Relaxed surfaces of ReSeS (C2/c)

Miller indices refer to the conventional cell with roughly a = 11.2 Å, b = 6.6 Å, c = 13.4 Å, beta = 98.2°. A slab's termination, or an adsorbate's site, needn't be the most stable one. Unless it was free, the lattice is the bulk crystal's, which may come from another functional.

A (001) slab (8 Re, 8 S and 8 Se atoms), relaxed in r2SCAN+rVV10:
24
Lattice="6.5148 0 0 3.1739 5.6894 0 0 0 24.734" pbc="T T F"
Se 5.461 4.324 7.252
Se 4.051 1.265 7.444
S 7.168 1.484 7.796
S 2.323 4.102 7.986
Re 5.374 2.669 9.08
Re 6.89 5.081 9.12
Re 4.168 5.24 9.144
Re 2.51 1.959 9.19
S 5.561 0.527 10.282
S 7.231 3.148 10.471
Se 3.827 3.372 10.818
Se 2.426 0.297 11.016
Se 5.538 2.125 13.718
Se 2.17 2.399 13.916
S 3.881 5.007 14.263
S 6.985 5.188 14.452
Re 4.046 2.861 15.544
Re 5.7 0.556 15.614
Re 6.888 3.011 15.59
Re 2.031 0.705 15.654
S 8.781 4.068 16.748
S 5.365 4.251 16.937
Se 3.901 1.177 17.29
Se 7.058 1.436 17.482
